Relaxed point defects in SnZnRb2Te4 (I-42m)

Each is one defect in a periodic cell, named by the atoms that it adds and removes. Nearby atoms may have rearranged, and its site needn't be the most stable one. Unless it was free, the lattice is the bulk crystal's, which may come from another functional.

One interstitial Sn atom (Rb12Sn7Te24Zn6, charge +1, atomic moments summing to 0.6 μB), relaxed in r2SCAN+rVV10:
49
Lattice="4.3934 4.3934 10.7585 -4.3934 -4.3934 10.7585 8.7868 -8.7868 0" pbc="T T T"
Zn 4.084 -4.091 0.3
Te 5.705 -5.703 2.005
Te 2.716 -2.723 1.983
Zn 8.749 -8.768 3.524
Sn 4.211 -4.227 3.859
Te 7.282 -7.301 5.267
Te 1.427 -1.444 5.271
Te 2.823 -5.846 5.602
Te 5.83 -2.832 5.595
Rb 4.429 -8.797 7.135
Sn 8.743 -8.784 7.113
Rb 8.744 -4.467 7.145
Rb 0 -4.313 7.166
Rb 4.315 -0.015 7.168
Zn 4.344 -4.354 7.269
Te 5.821 -5.867 8.935
Te 7.297 -10.256 8.962
Te 2.885 -2.888 9.008
Te 1.448 1.436 8.951
Te 1.487 -7.449 9.181
Te 7.394 -1.624 9.285
Zn 0 -0.035 10.698
Rb 4.552 -8.727 10.817
Rb 8.712 -4.647 10.818
Rb -0.012 -4.402 10.765
Sn 4.365 -4.406 10.802
Rb 4.38 -0.004 10.769
Te 1.502 -1.531 12.369
Te 5.795 -11.722 12.495
Te 7.335 -7.376 12.505
Te 11.693 -5.834 12.519
Te 2.912 -5.877 12.635
Te 5.851 -2.971 12.635
Sn 0.063 -0.095 14.233
Rb 0.025 -4.365 14.317
Rb 4.37 -0.06 14.304
Rb 4.39 -8.731 14.382
Zn 4.333 -4.373 14.38
Rb 8.704 -4.404 14.375
Te 2.781 -2.775 15.917
Te 1.541 1.415 16.021
Te 5.796 -5.831 16.149
Te -1.434 -1.549 16.05
Zn 0.459 -0.467 17.582
Sn 4.154 -4.303 17.861
Te 7.657 -7.699 19.16
Te 1.639 -1.662 19.655
Sn 5.889 -5.95 20.604
Sn 0.069 -0.113 21.41

Te in place of one Rb atom (Rb11Sn6Te25Zn6, charge +1), loosely relaxed in r2SCAN+rVV10:
48
Lattice="4.3934 4.3934 10.7585 -4.3934 -4.3934 10.7585 8.7868 -8.7868 0" pbc="T T T"
Sn 0.162 -0.071 0.166
Te 5.852 -5.912 1.733
Te 2.93 -2.943 1.712
Sn 4.384 -4.422 3.539
Zn 0.028 -0.052 3.666
Te 7.316 -7.234 5.267
Te 2.803 -5.793 5.348
Te 5.817 -3.003 5.432
Te 1.388 -1.474 5.532
Rb 4.262 -8.662 6.594
Zn 4.283 -4.438 7.134
Rb 8.745 -4.363 7.054
Sn 8.651 -8.668 7.213
Rb 4.405 -0.007 7.218
Rb -0.006 -4.462 7.255
Te 2.886 -2.933 8.907
Te 10.214 -7.285 9.038
Te 5.747 -5.985 8.975
Te 7.333 -1.498 8.987
Te 1.602 -7.497 9.088
Te 7.246 -10.106 9.308
Te 4.577 -9.033 9.77
Rb 8.748 -4.39 10.677
Rb 0.045 -4.428 10.811
Sn 4.297 -4.423 10.782
Zn 8.776 -0.073 10.764
Rb 4.356 -0.046 10.768
Zn 8.87 -8.621 10.944
Te 5.809 -2.933 12.546
Te 7.326 -7.235 12.591
Te 2.853 -5.827 12.643
Te 1.445 -1.445 12.611
Te 2.936 2.917 12.636
Te -2.806 -3.022 12.75
Rb 4.384 -8.809 13.91
Rb 8.772 -4.344 14.141
Zn 4.346 -4.356 14.33
Rb 4.388 0.023 14.345
Sn 8.788 -8.705 14.433
Rb -0.001 -4.427 14.475
Te 5.811 -5.932 15.974
Te 2.958 -2.908 16.175
Te 1.546 1.528 16.231
Te 7.369 -10.136 16.327
Sn 4.464 -4.473 17.913
Zn 0.206 0.025 17.978
Te 1.532 -1.506 19.746
Te 7.577 -7.161 19.892

Te in place of one Rb atom (Rb11Sn6Te25Zn6, charge +3), loosely relaxed in r2SCAN+rVV10:
48
Lattice="4.3934 4.3934 10.7585 -4.3934 -4.3934 10.7585 8.7868 -8.7868 0" pbc="T T T"
Te 2.882 -2.78 1.747
Te 5.739 -5.851 1.757
Zn 8.685 -8.702 3.556
Sn 4.331 -4.073 3.71
Te 1.482 -1.322 5.198
Te 7.293 -7.248 5.291
Te 3.027 -5.808 5.363
Te 5.931 -2.801 5.475
Sn 8.788 -8.728 7.127
Rb 0.156 -4.274 7.125
Rb 4.495 -8.746 7.173
Zn 4.495 -4.391 7.228
Rb 8.727 -4.438 7.177
Rb 4.351 0.002 7.168
Te 2.97 -2.928 8.919
Te 7.318 -10.18 8.99
Te 10.262 -7.295 8.99
Te 5.839 -5.946 8.955
Te 7.302 -1.492 9.039
Te 1.654 -7.552 9.195
Zn 8.746 -8.737 10.741
Rb 0.104 -4.304 10.747
Sn 4.444 4.199 10.709
Te 3.544 -9.566 10.831
Rb 8.686 -4.505 10.752
Sn 4.408 -4.439 10.764
Rb 4.342 -0.074 10.758
Zn 8.532 0.047 10.778
Te 5.644 -11.476 12.365
Te 7.181 -7.356 12.447
Te 1.451 -1.42 12.507
Te 2.953 -5.864 12.642
Te 5.866 -2.944 12.601
Te 2.931 2.916 12.582
Sn 8.748 -8.703 14.276
Rb 8.748 -4.472 14.345
Rb 0.055 -4.226 14.347
Rb 4.421 -0.028 14.318
Rb 4.424 -8.699 14.358
Zn 4.465 -4.434 14.375
Te 5.924 -5.914 16.127
Te 1.569 1.496 16.099
Te 7.358 -10.149 16.235
Te 3.062 -2.887 16.209
Zn 0.573 -0.37 17.599
Sn 4.466 -4.495 17.97
Te 1.64 -1.558 19.672
Te 7.377 -7.215 19.762

Te in place of one Rb atom (Rb11Sn6Te25Zn6, charge -1), relaxed in r2SCAN+rVV10:
48
Lattice="4.3934 4.3934 10.7585 -4.3934 -4.3934 10.7585 8.7868 -8.7868 0" pbc="T T T"
Te 5.926 -5.676 1.656
Te 2.828 -2.869 1.77
Sn 4.223 -4.53 3.598
Zn 0.029 -0.146 3.641
Te 7.412 -7.317 5.306
Te 5.771 -2.983 5.362
Te 1.538 -1.554 5.358
Te 2.755 -5.815 5.62
Rb 8.685 -4.334 7.052
Rb 4.4 -8.575 7.17
Rb -0.076 -4.268 7.217
Zn 4.368 -4.345 7.198
Rb 4.392 -0.075 7.162
Sn 0.041 -0.046 7.168
Te 5.876 -5.801 8.95
Te 7.228 -10.136 9.012
Te 10.255 -7.278 8.995
Te 1.339 -7.148 8.974
Te 2.887 -2.878 8.985
Te 7.367 -1.42 9.03
Te 3.824 -9.756 10.294
Zn 8.741 -8.726 10.744
Zn -0.032 -8.619 10.772
Sn 4.373 -4.394 10.771
Rb -0.033 -4.337 10.771
Rb 8.822 -4.324 10.788
Rb 4.376 -0.057 10.774
Sn 4.541 4.036 10.904
Te 7.315 -7.239 12.486
Te 1.422 -1.453 12.494
Te 2.908 -5.854 12.586
Te 5.838 -2.923 12.617
Te -2.892 -3.139 12.682
Te 2.881 2.787 12.723
Rb 4.455 -8.82 14.034
Sn 8.781 -8.712 14.315
Zn 4.328 -4.387 14.342
Rb 0.015 -4.43 14.352
Rb 8.779 -4.245 14.384
Rb 4.396 -0.086 14.387
Te 5.83 -5.817 16.102
Te 2.848 -2.886 16.08
Te 7.363 -10.179 16.211
Te 10.254 -7.254 16.179
Sn 4.364 -4.306 17.928
Zn 0.291 -0.147 17.871
Te 1.589 -1.655 19.648
Te 7.446 -7.611 19.749

Te in place of one Rb atom (Rb11Sn6Te25Zn6, charge -3), relaxed in r2SCAN+rVV10:
48
Lattice="4.3934 4.3934 10.7585 -4.3934 -4.3934 10.7585 8.7868 -8.7868 0" pbc="T T T"
Te 6.38 -5.635 1.385
Te 2.994 -2.97 1.703
Sn 4.435 -4.714 3.483
Zn 0.069 -0.166 3.707
Te 5.833 -3.026 5.329
Te 1.637 -1.645 5.263
Te 7.411 -7.434 5.414
Te 2.783 -5.863 5.578
Rb 8.757 -4.454 7.062
Zn 4.373 -4.383 7.115
Rb 4.368 -0.033 7.142
Rb -0.059 -4.318 7.196
Rb 4.265 -8.723 7.274
Sn -0.093 -0.413 7.277
Te 1.405 -7.196 8.923
Te 5.901 -5.765 8.901
Te 2.909 -2.87 8.929
Te 10.152 -7.416 9.001
Te 7.363 -1.427 9.003
Te 6.728 -10.016 9.424
Zn 0.112 -8.699 10.715
Sn 4.4 -4.374 10.733
Rb -0.089 -4.327 10.75
Rb 8.888 -4.347 10.743
Rb 4.381 0.061 10.741
Sn 4.393 -13.139 10.762
Te 4.37 -8.926 10.769
Zn 8.637 -8.684 10.787
Te 1.465 -1.441 12.463
Te 7.412 -7.132 12.643
Te 2.913 -5.755 12.593
Te 5.9 -2.896 12.561
Te 2.943 2.923 12.615
Te -2.9 -3.119 12.751
Rb 4.503 -8.745 14.254
Rb 0.027 -4.499 14.327
Zn 4.373 -4.319 14.314
Sn 0.076 0.049 14.333
Rb 4.465 0.003 14.317
Rb 8.888 -4.237 14.421
Te 2.863 -2.857 16.03
Te 5.832 -5.798 16.069
Te -1.419 -1.509 16.08
Te 1.495 1.481 16.23
Sn 4.349 -4.301 17.899
Zn 0.018 -0.108 17.891
Te 7.283 -7.492 19.514
Te 1.479 -1.499 19.681

Te in place of one Rb atom (Rb11Sn6Te25Zn6, charge +2, atomic moments summing to 0.6 μB), relaxed in r2SCAN+rVV10:
48
Lattice="4.3934 4.3934 10.7585 -4.3934 -4.3934 10.7585 8.7868 -8.7868 0" pbc="T T T"
Te 2.878 -2.821 1.752
Te 5.702 -5.892 1.876
Zn 8.717 -8.649 3.527
Sn 4.304 -4.255 3.679
Te 1.484 -1.33 5.173
Te 7.313 -7.224 5.281
Te 5.859 -2.848 5.438
Te 2.942 -5.819 5.477
Rb 4.571 -8.724 7.124
Sn 8.813 -8.72 7.098
Rb 8.68 -4.403 7.14
Rb 0.089 -4.24 7.145
Zn 4.451 -4.362 7.237
Rb 4.355 -0.017 7.168
Te 7.369 -10.176 8.979
Te 10.274 -7.26 8.965
Te 5.846 -5.907 8.958
Te 2.949 -2.915 8.968
Te 7.305 -1.499 9.062
Te 1.721 -7.684 9.253
Te 3.769 -9.534 10.504
Zn 8.78 -8.707 10.722
Sn 4.465 4.196 10.748
Rb 8.713 -4.458 10.782
Sn 4.406 -4.433 10.788
Rb 0.083 -4.341 10.762
Rb 4.37 -0.036 10.759
Zn 8.601 -0.077 10.884
Te 5.719 -11.496 12.335
Te 7.214 -7.341 12.447
Te 1.446 -1.422 12.491
Te 11.697 -5.847 12.606
Te 5.868 -2.937 12.614
Te 2.926 -5.832 12.652
Rb 4.344 -8.709 14.221
Sn 8.756 -8.711 14.286
Rb 4.432 -0.043 14.333
Zn 4.43 -4.394 14.384
Rb 8.721 -4.421 14.358
Rb 0.055 -4.252 14.364
Te 5.912 -5.932 16.097
Te 1.56 1.516 16.089
Te 7.348 -10.124 16.251
Te 3.067 -2.898 16.267
Zn 0.386 -0.14 17.734
Sn 4.485 -4.543 17.987
Te 1.614 -1.532 19.635
Te 7.387 -7.322 19.698

Te in place of one Rb atom (Rb11Sn6Te25Zn6, charge -2, atomic moments summing to 0.6 μB), relaxed in r2SCAN+rVV10:
48
Lattice="4.3934 4.3934 10.7585 -4.3934 -4.3934 10.7585 8.7868 -8.7868 0" pbc="T T T"
Sn 8.774 -8.77 0.011
Te 6.345 -5.651 1.367
Te 3.007 -2.987 1.722
Sn 4.536 -4.587 3.49
Zn 0.026 -0.142 3.69
Te 7.352 -7.358 5.361
Te 5.876 -2.961 5.368
Te 1.521 -1.569 5.387
Te 2.894 -5.851 5.468
Zn 4.402 -4.374 7.117
Rb 8.78 -4.435 7.07
Rb -0.056 -4.362 7.185
Rb 4.37 -0.002 7.161
Rb 4.263 -8.74 7.259
Sn -0.184 -0.235 7.278
Te 1.417 -7.193 8.887
Te 5.904 -5.786 8.872
Te 2.905 -2.899 8.906
Te 10.144 -7.411 9.014
Te 7.363 -1.423 8.989
Te 6.793 -10.039 9.443
Zn 0.104 -8.694 10.672
Sn 4.405 -4.395 10.715
Rb 8.852 -4.364 10.74
Te 4.381 -8.985 10.754
Zn 8.683 -8.69 10.847
Rb -0.055 -4.348 10.76
Rb 4.379 0.025 10.75
Te 5.898 -2.908 12.541
Te 1.461 -1.46 12.497
Te 2.915 -5.767 12.582
Te 2.919 2.911 12.619
Te 7.403 -7.155 12.654
Te -2.905 -3.133 12.749
Rb 4.508 -8.753 14.249
Rb 0.011 -4.496 14.344
Zn 4.381 -4.331 14.294
Rb 4.46 0.012 14.321
Rb 8.868 -4.283 14.398
Sn 0.065 0.038 14.36
Te 2.87 -2.876 16.018
Te 5.837 -5.804 16.058
Te -1.432 -1.515 16.1
Te 1.492 1.464 16.249
Sn 4.352 -4.315 17.876
Zn 0.022 -0.13 17.908
Te 7.282 -7.511 19.526
Te 1.475 -1.526 19.712

Te in place of one Zn atom (Rb12Sn6Te25Zn5, charge +2), relaxed in r2SCAN+rVV10:
48
Lattice="4.3934 4.3934 10.7585 -4.3934 -4.3934 10.7585 8.7868 -8.7868 0" pbc="T T T"
Te 5.87 -5.885 1.77
Te 2.906 -2.892 1.772
Sn 4.383 -4.395 3.578
Te 0.052 0.002 3.566
Te 2.926 -5.863 5.414
Te 5.862 -2.925 5.392
Te 7.29 -7.275 5.59
Te 1.536 -1.552 5.647
Zn 4.397 -4.385 7.125
Rb 4.329 -8.83 7.182
Rb -0.057 -4.474 7.19
Rb 8.808 -4.324 7.184
Rb 4.468 0.043 7.181
Sn -0.004 -0.019 7.44
Te 5.867 -5.88 8.836
Te 2.916 -2.891 8.829
Te 1.45 -7.338 8.995
Te 7.328 -1.442 9.018
Te 10.277 -7.281 9.133
Te -1.51 -1.515 9.157
Rb 4.32 -8.688 10.734
Rb 0.1 -4.461 10.731
Sn 4.381 -4.396 10.697
Rb 8.693 -4.336 10.731
Rb 4.442 -0.082 10.738
Zn 0.004 -8.78 10.753
Zn 0.001 0.002 10.854
Te 5.943 -11.608 12.337
Te 11.649 -5.908 12.418
Te 7.302 -7.296 12.534
Te 1.49 -1.48 12.538
Te 2.942 -5.843 12.573
Te 5.835 -2.948 12.559
Sn 8.779 -8.79 14.345
Rb 4.381 -8.744 14.336
Rb 0.038 -4.401 14.345
Zn 4.393 -4.392 14.326
Rb 4.411 -0.053 14.347
Rb 8.721 -4.374 14.351
Te 5.86 -5.865 16.082
Te 2.928 -2.915 16.075
Te 7.302 -10.261 16.167
Te 1.478 1.47 16.154
Sn 4.383 -4.397 17.908
Zn 0.001 0 17.876
Te 7.282 -7.286 19.606
Te 1.477 -1.505 19.626
Sn 8.777 -8.774 21.328

Te in place of one Zn atom (Rb12Sn6Te25Zn5, charge +1, atomic moments summing to 0.6 μB), loosely relaxed in r2SCAN+rVV10:
48
Lattice="4.3934 4.3934 10.7585 -4.3934 -4.3934 10.7585 8.7868 -8.7868 0" pbc="T T T"
Te 5.873 -5.869 1.71
Te 2.912 -2.905 1.708
Sn 4.385 -4.394 3.532
Te 0.026 -0.025 3.744
Te 2.933 -5.854 5.385
Te 5.858 -2.928 5.362
Te 7.276 -7.243 5.611
Te 1.558 -1.578 5.684
Zn 4.403 -4.383 7.109
Rb 4.348 -8.846 7.177
Rb -0.076 -4.465 7.189
Rb 8.839 -4.335 7.182
Rb 4.459 0.064 7.183
Sn -0.006 -0.017 7.537
Te 5.872 -5.868 8.83
Te 2.913 -2.903 8.818
Te 1.448 -7.338 8.947
Te 7.322 -1.444 8.965
Te 7.24 -10.318 9.316
Te 10.294 -7.251 9.286
Rb 4.322 -8.673 10.728
Rb 0.114 -4.472 10.731
Sn 4.381 -4.392 10.695
Rb 8.682 -4.327 10.727
Rb 4.446 -0.102 10.733
Zn 0.004 0.002 10.913
Te 5.959 -11.583 12.226
Te 11.616 -5.952 12.265
Te 7.294 -7.286 12.595
Te 2.928 -5.839 12.569
Te 5.841 -2.937 12.552
Te 1.496 -1.497 12.603
Rb 4.378 -8.83 14.323
Rb -0.058 -4.41 14.334
Zn 4.396 -4.39 14.295
Rb 8.82 -4.373 14.332
Rb 4.416 0.034 14.331
Sn 8.781 -8.788 14.386
Te 5.864 -5.863 16.029
Te 2.921 -2.919 16.023
Te 7.292 -10.262 16.193
Te 1.484 1.485 16.182
Sn 4.383 -4.398 17.856
Zn 0.002 0.002 17.895
Te 7.288 -7.279 19.603
Te 1.486 -1.506 19.62
Sn 8.778 -8.778 21.344
Zn 4.394 -4.39 21.466

Rb in place of one Te atom (Rb13Sn6Te23Zn6, charge +1), loosely relaxed in r2SCAN+rVV10:
48
Lattice="4.3934 4.3934 10.7585 -4.3934 -4.3934 10.7585 8.7868 -8.7868 0" pbc="T T T"
Te 5.94 -5.819 1.735
Te 2.976 -2.843 1.746
Rb 1.178 1.154 3.088
Sn 4.439 -4.356 3.568
Zn -1.072 -1.073 4.26
Te 7.24 -7.397 5.391
Te 2.949 -5.83 5.371
Te 1.385 -1.565 5.398
Te 5.872 -2.931 5.46
Rb 4.343 -8.799 7.134
Rb -0.02 -4.452 7.143
Rb 8.814 -4.383 7.145
Rb 4.405 0.019 7.145
Zn 4.376 -4.411 7.158
Sn -0.02 -0.023 7.249
Te 5.901 -5.86 8.867
Te 2.934 -2.883 8.865
Te 7.277 -10.288 9.045
Te 1.487 -7.298 8.95
Te 7.365 -1.417 9.007
Te 1.488 1.471 8.969
Sn 4.747 -12.814 10.679
Zn 0.054 -8.733 10.73
Rb 4.353 -8.75 10.658
Rb 0.034 -4.433 10.655
Rb 8.861 -4.375 10.707
Sn 4.465 -4.323 10.659
Zn 0.01 0.008 10.706
Rb 4.415 0.075 10.717
Te 7.278 -7.323 12.432
Te 11.815 -5.749 12.441
Te 1.459 -1.508 12.44
Te 3.002 -5.78 12.496
Te 5.92 -2.872 12.496
Sn 8.846 -8.72 14.222
Rb 8.726 -4.351 14.237
Rb 4.434 -0.06 14.236
Rb 4.316 -8.517 14.346
Zn 4.468 -4.321 14.273
Rb 0.272 -4.481 14.362
Te 5.885 -5.822 16.032
Te 2.973 -2.892 16.029
Te 7.413 -10.152 16.115
Te 1.518 1.518 16.095
Sn 4.41 -4.375 17.886
Zn 8.744 -8.827 18.034
Te 7.292 -7.302 19.59
Te 1.471 -1.49 19.601

Rb in place of one Te atom (Rb13Sn6Te23Zn6, charge +3), relaxed in r2SCAN+rVV10:
48
Lattice="4.3934 4.3934 10.7585 -4.3934 -4.3934 10.7585 8.7868 -8.7868 0" pbc="T T T"
Te 5.953 -5.807 1.786
Te 2.987 -2.816 1.783
Sn 4.464 -4.319 3.622
Zn -0.979 -0.983 4.282
Te 7.359 -7.287 5.214
Te 1.489 -1.429 5.226
Te 2.986 -5.791 5.43
Te 5.893 -2.89 5.504
Rb 4.478 -8.668 7.135
Sn 8.911 -8.648 7.082
Rb 0.127 -4.32 7.143
Zn 4.421 -4.37 7.213
Rb 8.769 -4.351 7.184
Rb 4.438 -0.018 7.18
Te 7.454 -10.114 8.927
Te 5.923 -5.829 8.945
Te 2.982 -2.846 8.943
Te 1.526 -7.28 9
Te 7.385 -1.385 9.052
Te 1.521 1.513 9.13
Sn 12.339 -5.232 10.018
Rb 4.356 -8.667 10.696
Rb 0.131 -4.438 10.686
Zn 0.075 -8.709 10.768
Sn 4.46 -4.33 10.752
Rb 8.702 -4.246 10.783
Rb 4.53 -0.083 10.793
Zn -0.025 -0.024 10.835
Te 7.273 -7.32 12.463
Te 11.511 -6.037 12.549
Te 1.462 -1.518 12.458
Te 3.012 -5.771 12.609
Te 5.905 -2.887 12.609
Rb -3.358 -3.398 13.069
Sn 0.054 0.052 14.235
Rb 8.668 -4.313 14.323
Rb 4.483 -0.108 14.315
Rb 4.381 -8.513 14.412
Rb 0.283 -4.417 14.427
Zn 4.466 -4.323 14.385
Te 1.575 1.565 16.046
Te 7.387 -10.175 16.104
Te 5.935 -5.808 16.145
Te 2.993 -2.839 16.145
Zn 8.832 -8.737 17.836
Sn 4.439 -4.349 17.949
Te 7.349 -7.259 19.57
Te 1.524 -1.437 19.568

Rb in place of one Te atom (Rb13Sn6Te23Zn6, charge -1), relaxed in r2SCAN+rVV10:
48
Lattice="4.3934 4.3934 10.7585 -4.3934 -4.3934 10.7585 8.7868 -8.7868 0" pbc="T T T"
Te 5.905 -5.808 1.645
Te 2.99 -2.88 1.653
Sn 4.418 -4.379 3.535
Zn -0.706 -0.714 3.993
Te 7.387 -7.224 5.118
Te 1.552 -1.443 5.144
Te 2.933 -5.859 5.365
Te 5.844 -2.96 5.467
Zn 4.345 -4.441 7.147
Rb 4.271 0.069 7.148
Sn 8.441 -9.128 7.232
Rb 4.521 -8.815 7.16
Rb 8.845 -4.524 7.15
Rb -0.054 -4.299 7.166
Te 2.932 -2.884 8.847
Te 1.493 -7.302 8.865
Te 5.893 -5.856 8.86
Te 7.337 -1.439 8.936
Te 1.258 1.252 9.002
Te -1.818 -1.825 9.782
Sn 4.593 -12.926 10.724
Rb 4.261 -8.65 10.693
Rb 0.148 -4.539 10.692
Rb 8.869 -4.473 10.693
Sn 4.47 -4.306 10.653
Rb 4.311 0.071 10.697
Zn -0.127 -0.126 10.794
Te 3.032 -5.75 12.527
Te 5.949 -2.848 12.475
Te 2.85 2.845 12.478
Te 7.255 -7.303 12.595
Te 1.467 -1.537 12.606
Rb -2.794 -2.842 13.505
Zn 4.513 -4.276 14.276
Rb 8.83 -4.318 14.263
Rb 4.463 0.025 14.257
Sn 8.892 -8.67 14.356
Rb 4.271 -8.524 14.381
Rb 0.266 -4.532 14.399
Te 5.922 -5.803 15.995
Te 2.985 -2.87 16.002
Te 7.431 -10.128 16.21
Te 10.38 -7.188 16.174
Sn 4.4 -4.395 17.834
Zn 8.88 -8.675 18.01
Te 7.251 -7.286 19.569
Te 1.45 -1.515 19.604
Zn 4.431 -4.36 21.409

Rb in place of one Te atom (Rb13Sn6Te23Zn6, charge +2, atomic moments summing to 0.6 μB), relaxed in r2SCAN+rVV10:
48
Lattice="4.3934 4.3934 10.7585 -4.3934 -4.3934 10.7585 8.7868 -8.7868 0" pbc="T T T"
Te 5.945 -5.823 1.743
Te 2.975 -2.835 1.752
Rb 1.213 1.181 2.966
Sn 4.437 -4.357 3.574
Zn -1.041 -1.041 4.286
Te 7.265 -7.386 5.362
Te 2.949 -5.832 5.374
Te 1.398 -1.54 5.368
Te 5.865 -2.937 5.468
Rb 4.378 -8.743 7.129
Rb 0.035 -4.421 7.138
Rb 8.771 -4.405 7.146
Rb 4.385 -0.017 7.143
Zn 4.37 -4.415 7.166
Sn -0.008 -0.013 7.248
Te 5.898 -5.855 8.884
Te 2.942 -2.883 8.885
Te 7.277 -10.283 9.038
Te 1.499 -7.296 8.965
Te 7.364 -1.409 9.028
Te 1.488 1.477 8.979
Sn 4.479 -13.069 10.571
Zn 0.063 -8.723 10.743
Rb 4.353 -8.693 10.666
Rb 0.094 -4.438 10.662
Rb 8.805 -4.354 10.707
Sn 4.468 -4.323 10.68
Zn 0.004 0.004 10.708
Rb 4.433 0.02 10.718
Te 7.287 -7.318 12.435
Te 1.462 -1.506 12.44
Te 3.01 -5.776 12.523
Te 11.757 -5.807 12.452
Te 5.92 -2.878 12.526
Sn 8.848 -8.724 14.217
Zn 4.463 -4.32 14.293
Rb 8.698 -4.338 14.26
Rb 4.451 -0.089 14.255
Rb 4.321 -8.502 14.367
Rb 0.293 -4.48 14.38
Te 7.419 -10.144 16.134
Te 5.897 -5.826 16.083
Te 2.971 -2.887 16.075
Te 1.547 1.536 16.063
Sn 4.413 -4.374 17.913
Zn 8.785 -8.773 17.958
Te 7.297 -7.259 19.543
Te 1.496 -1.48 19.556

Zn in place of one Te atom (Rb12Sn6Te23Zn7, charge +2), relaxed in r2SCAN+rVV10:
48
Lattice="4.3934 4.3934 10.7585 -4.3934 -4.3934 10.7585 8.7868 -8.7868 0" pbc="T T T"
Sn 0.156 0.143 0.449
Te 5.925 -5.814 1.726
Te 2.987 -2.852 1.729
Zn 0.409 0.409 3.109
Sn 4.46 -4.329 3.564
Zn -1.308 -1.309 4.215
Te 7.442 -7.346 4.926
Te 1.426 -1.366 4.927
Te 2.992 -5.786 5.4
Te 5.921 -2.872 5.402
Sn 0.113 0.112 6.989
Rb 4.393 -8.734 7.126
Rb 0.049 -4.4 7.133
Zn 4.452 -4.336 7.135
Rb 8.85 -4.251 7.163
Rb 4.534 0.054 7.156
Te 7.422 -10.142 8.802
Te 1.564 1.552 8.811
Te 5.937 -5.831 8.86
Te 2.961 -2.846 8.855
Te 1.524 -7.27 8.969
Te 7.395 -1.394 9.003
Zn 8.868 -8.703 10.598
Zn 0.074 -8.715 10.718
Rb 4.451 -8.676 10.705
Sn 4.435 -4.351 10.661
Rb 0.107 -4.333 10.694
Rb 8.781 -4.332 10.697
Rb 4.45 -0.004 10.707
Te 7.351 -7.311 12.396
Te 1.468 -1.435 12.395
Te 2.724 2.722 12.418
Te 2.997 -5.792 12.537
Te 5.898 -2.901 12.497
Rb 4.468 -0.156 14.245
Sn 8.849 -8.721 14.255
Rb 4.47 -8.621 14.296
Rb 0.153 -4.317 14.302
Zn 4.45 -4.336 14.297
Rb 8.637 -4.316 14.251
Te 5.913 -5.811 16.066
Te 2.982 -2.864 16.071
Te 7.442 -10.123 16.215
Te 10.264 -7.307 16.225
Sn 4.447 -4.34 17.9
Zn -0.155 -0.156 18.301
Te 7.456 -7.275 19.973
Te 1.505 -1.354 19.966

Zn in place of one Te atom (Rb12Sn6Te23Zn7, charge -2), relaxed in r2SCAN+rVV10:
48
Lattice="4.3934 4.3934 10.7585 -4.3934 -4.3934 10.7585 8.7868 -8.7868 0" pbc="T T T"
Te 5.882 -5.839 1.616
Te 2.949 -2.899 1.602
Zn 8.921 -8.577 3.527
Sn 4.412 -4.364 3.478
Te 1.552 -1.423 5.247
Te 7.334 -7.2 5.3
Te 2.952 -5.823 5.348
Te 5.87 -2.898 5.333
Rb 8.839 -4.452 7.149
Zn 4.416 -4.375 7.077
Sn -0.396 -0.399 7.133
Rb 4.319 0.022 7.119
Rb 4.47 -8.877 7.198
Rb -0.05 -4.328 7.156
Te 1.459 -7.352 8.83
Te 5.878 -5.858 8.82
Te 2.933 -2.906 8.816
Te 7.308 -1.485 8.934
Te 9.993 -7.577 8.963
Te 6.952 -10.611 10.328
Rb 4.213 -8.554 10.731
Rb 0.213 -4.585 10.686
Rb 8.898 -4.549 10.725
Sn -4.258 -4.371 10.744
Sn 4.43 -4.356 10.664
Rb 4.239 0.103 10.716
Zn 8.746 -8.808 10.912
Te 5.93 -2.861 12.455
Zn 5.852 -11.639 12.558
Te 2.994 -5.768 12.595
Te 7.332 -7.194 12.693
Te 11.752 -5.811 12.664
Te 1.586 -1.447 12.685
Rb 4.423 -8.837 14.32
Rb -0.073 -4.339 14.275
Zn 4.511 -4.28 14.266
Rb 8.927 -4.301 14.342
Rb 4.485 0.144 14.316
Sn 0.064 0.065 14.434
Te 5.901 -5.829 15.97
Te 2.954 -2.888 15.957
Te 7.334 -10.226 16.185
Te 1.52 1.506 16.285
Sn 4.343 -4.438 17.796
Zn 0.009 -0.01 18.024
Te 7.243 -7.321 19.649
Te 1.498 -1.628 19.568
Zn 4.397 -4.393 21.384

Zn in place of one Te atom (Rb12Sn6Te23Zn7, charge +1, atomic moments summing to 0.6 μB), loosely relaxed in r2SCAN+rVV10:
48
Lattice="4.3934 4.3934 10.7585 -4.3934 -4.3934 10.7585 8.7868 -8.7868 0" pbc="T T T"
Sn 0.177 0.166 0.447
Te 5.922 -5.794 1.66
Te 3.002 -2.855 1.661
Zn 0.417 0.414 3.144
Sn 4.459 -4.328 3.519
Zn -1.268 -1.267 4.253
Te 7.414 -7.336 4.88
Te 1.441 -1.39 4.883
Te 2.995 -5.783 5.374
Te 5.917 -2.873 5.375
Rb 4.438 -8.751 7.118
Rb 0.037 -4.353 7.124
Zn 4.453 -4.334 7.107
Sn 0.101 0.1 7.122
Rb 8.863 -4.311 7.155
Rb 4.476 0.073 7.152
Te 5.931 -5.828 8.837
Te 2.968 -2.849 8.836
Te 1.528 -7.262 8.923
Te 7.351 -10.219 9.012
Te 7.39 -1.398 8.952
Te 1.598 1.587 9.01
Sn 4.434 -4.354 10.647
Zn 0.072 0.072 10.644
Zn 0.073 -8.713 10.677
Rb 4.457 -8.688 10.7
Rb 0.098 -4.326 10.691
Rb 8.782 -4.339 10.697
Rb 4.448 -0.004 10.704
Te 2.747 2.745 12.438
Te 7.339 -7.293 12.452
Te 2.994 -5.787 12.528
Te 5.894 -2.901 12.484
Te 1.497 -1.439 12.458
Rb 8.674 -4.302 14.234
Rb 4.484 -0.114 14.23
Rb 4.449 -8.659 14.283
Sn 8.863 -8.705 14.278
Rb 0.121 -4.338 14.295
Zn 4.455 -4.333 14.289
Te 5.922 -5.812 16.041
Te 2.976 -2.86 16.04
Te 7.43 -10.137 16.199
Te 1.497 1.498 16.233
Sn 4.447 -4.338 17.865
Zn -0.182 -0.184 18.299
Te 7.435 -7.287 19.946
Te 1.498 -1.368 19.942
